Relaxed crystal structures

Mn4FeGe (P-6m2), relaxed in r2SCAN:
{"group": "P-6m2", "cell": {"a": 4.265, "c": 5.313}, "sites": [["Mn", "1a", 0, 0, 0], ["Mn", "1c", "1/3", "2/3", 0], ["Mn", "2i", "2/3", "1/3", 0.2596], ["Fe", "1b", 0, 0, 0.5], ["Ge", "1d", "1/3", "2/3", 0.5]]}

Mn4FeGe (Cm), relaxed in r2SCAN:
{"group": "Cm", "cell": {"a": 8.713, "b": 3.568, "c": 5.493, "beta": 109.58}, "sites": [["Mn", "2a", 0, 0, 0], ["Mn", "2a", -0.0026, 0, 0.5035], ["Mn", "2a", 0.3341, 0, 0.1738], ["Mn", "2a", 0.6685, 0, 0.3541], ["Fe", "2a", 0.332, 0, 0.6738], ["Ge", "2a", 0.6683, 0, 0.8407]]}
